Relaxed point defects in PMg4Cl5 (C2/m)

Each is one defect in a periodic cell, named by the atoms that it adds and removes. Nearby atoms may have rearranged, and its site needn't be the most stable one. Unless it was free, the lattice is the bulk crystal's, which may come from another functional.

One interstitial H atom (Cl25HMg20P5, charge +1), loosely relaxed in r2SCAN+rVV10:
51
Lattice="7.9769 -5.563 0.2019 1.8847 7.4173 -7.0527 6.0922 5.563 7.2546" pbc="T T T"
H 8.791 1.864 -6.037
Cl 6.815 3.682 -5.92
Mg 1.623 5.459 -5.274
Mg 9.624 3.828 -5.003
Cl 3.984 5.563 -4.57
Cl 8.966 2.013 -3.371
Cl 8.909 -1.698 -3.255
Cl 8.927 5.681 -3.29
Cl 5.901 -0.004 -2.153
Cl 5.905 3.705 -2.178
Cl 5.926 7.429 -2.161
Cl 13.913 5.573 -1.991
Mg 8.282 -3.619 -1.513
Mg 8.306 -0.045 -1.396
Mg 8.302 3.69 -1.439
Mg 8.305 7.382 -1.403
Cl 3.054 5.563 -0.956
Cl 3.027 1.81 -0.877
Cl 10.96 7.435 -0.803
Cl 11.04 3.729 -0.747
Mg 5.544 -1.833 -0.5
Mg 5.565 1.865 -0.527
Mg 5.556 5.559 -0.524
Mg 13.406 7.43 -0.49
Mg 5.545 9.266 -0.509
P 0.098 -0.004 -0.013
P 8.001 1.826 0.206
P 7.975 5.524 0.245
P 7.98 -1.9 0.26
P 7.969 9.25 0.265
Mg 2.543 0.025 0.946
Mg 10.435 -1.831 0.979
Mg 10.421 1.864 0.984
Mg 10.401 5.555 0.99
Mg 10.404 9.263 0.995
Cl 4.952 3.709 1.211
Cl 4.995 -0.002 1.264
Cl 12.918 1.862 1.42
Cl 12.935 5.634 1.353
Mg 7.667 -0.005 1.894
Mg 7.668 3.654 1.88
Mg 7.653 7.353 1.906
Cl 2.133 1.894 2.493
Cl 10.06 0.009 2.632
Cl 10.068 3.718 2.634
Cl 10.063 7.419 2.631
Cl 7.062 1.997 3.75
Cl 7.042 5.753 3.848
Cl 11.977 1.892 5.062
Mg 6.431 3.591 5.582
Cl 9.078 3.786 6.366

One interstitial H atom (Cl25HMg20P5, charge -1), loosely relaxed in r2SCAN+rVV10:
51
Lattice="7.9769 -5.563 0.2019 1.8847 7.4173 -7.0527 6.0922 5.563 7.2546" pbc="T T T"
P 9.856 1.874 -6.803
Cl 6.781 3.693 -5.84
Mg 9.515 3.691 -5.012
Cl 4.022 5.512 -4.692
H 8.881 3.7 -3.358
Cl 8.884 1.054 -3.322
Cl 8.966 6.343 -3.346
Cl 5.803 -0.08 -2.158
Cl 5.804 3.69 -2.235
Cl 5.81 7.456 -2.199
Cl 13.856 5.606 -1.983
Mg 8.282 3.72 -1.675
Mg 8.202 7.47 -1.468
Mg 8.208 -0.114 -1.417
Cl 3.026 1.847 -0.98
Cl 3.045 5.525 -0.991
Cl 11.03 3.72 -0.849
Cl 11.051 7.441 -0.776
Mg 5.528 1.849 -0.579
Mg 5.522 5.547 -0.586
Mg 5.525 9.302 -0.556
Mg 5.523 -1.889 -0.473
Mg 13.524 7.416 -0.288
P 7.974 1.897 0.095
P 7.952 5.538 0.115
P 7.965 9.267 0.178
P 7.951 -1.899 0.275
Mg 2.422 0.007 0.762
Mg 10.404 1.886 0.841
Mg 10.381 5.558 0.854
Mg 10.403 9.236 0.918
Mg 10.394 -1.852 0.956
Cl 4.905 0.034 1.171
Cl 4.922 3.711 1.159
Cl 12.901 1.855 1.34
Cl 12.868 5.525 1.353
Mg 7.71 0.113 1.793
Mg 7.633 3.73 1.838
Mg 7.708 11.062 1.824
Mg 7.623 7.364 1.851
Cl 2.127 1.867 2.412
Cl 10.124 0.083 2.525
Cl 10.073 3.722 2.513
Cl 10.054 7.367 2.548
Cl 7.029 2.214 3.695
Cl 7.026 5.551 3.713
Cl 7.017 8.89 3.718
Cl 11.95 1.836 5.108
Mg 6.424 3.759 5.561
Mg 14.387 1.833 5.789
Cl 9.126 3.705 6.28

One interstitial H atom (Cl25HMg20P5, atomic moments summing to 0.4 μB), relaxed in r2SCAN+rVV10:
51
Lattice="7.9769 -5.563 0.2019 1.8847 7.4173 -7.0527 6.0922 5.563 7.2546" pbc="T T T"
Cl 6.815 3.711 -5.872
H 9.058 1.188 -5.575
Mg 1.761 5.202 -5.178
Mg 9.558 3.755 -5.092
Cl 4.067 5.565 -4.628
Cl 0.955 3.671 -3.449
Cl 8.912 5.732 -3.324
Cl 8.96 2.173 -3.173
Cl 5.945 0.039 -2.178
Cl 5.873 3.739 -2.165
Cl 5.887 7.456 -2.164
Cl 13.886 5.587 -1.996
Mg 8.284 -3.611 -1.457
Mg 8.315 7.415 -1.489
Mg 8.306 0.07 -1.353
Mg 8.287 3.702 -1.414
Cl 3.065 1.881 -0.946
Cl 10.994 0.045 -0.771
Cl 11.015 3.701 -0.761
Cl 11.017 7.455 -0.823
Mg 5.558 -1.819 -0.518
Mg 5.55 1.893 -0.511
Mg 5.551 5.593 -0.534
Mg 5.539 9.324 -0.523
Mg 13.51 7.43 -0.359
P 7.993 -5.51 0.216
P 7.981 5.569 0.197
P 7.995 9.258 0.183
P 7.976 -1.823 0.257
P 7.95 1.891 0.297
Mg 2.444 0.047 0.779
Mg 10.396 5.567 0.942
Mg 10.445 9.255 0.903
Mg 10.407 -1.819 0.982
Mg 10.392 1.901 0.989
Cl 4.927 0.024 1.204
Cl 4.922 3.763 1.201
Cl 12.816 5.581 1.326
Cl 12.927 1.874 1.413
Mg 7.641 7.384 1.844
Mg 7.649 0.033 1.945
Mg 7.641 3.763 1.934
Cl 2.115 1.899 2.433
Cl 10.078 0.043 2.625
Cl 10.059 3.742 2.632
Cl 10.038 7.437 2.597
Cl 7.031 5.523 3.727
Cl 7.028 1.915 3.776
Cl 11.988 1.893 5.069
Mg 6.431 3.737 5.594
Cl 9.14 3.752 6.286
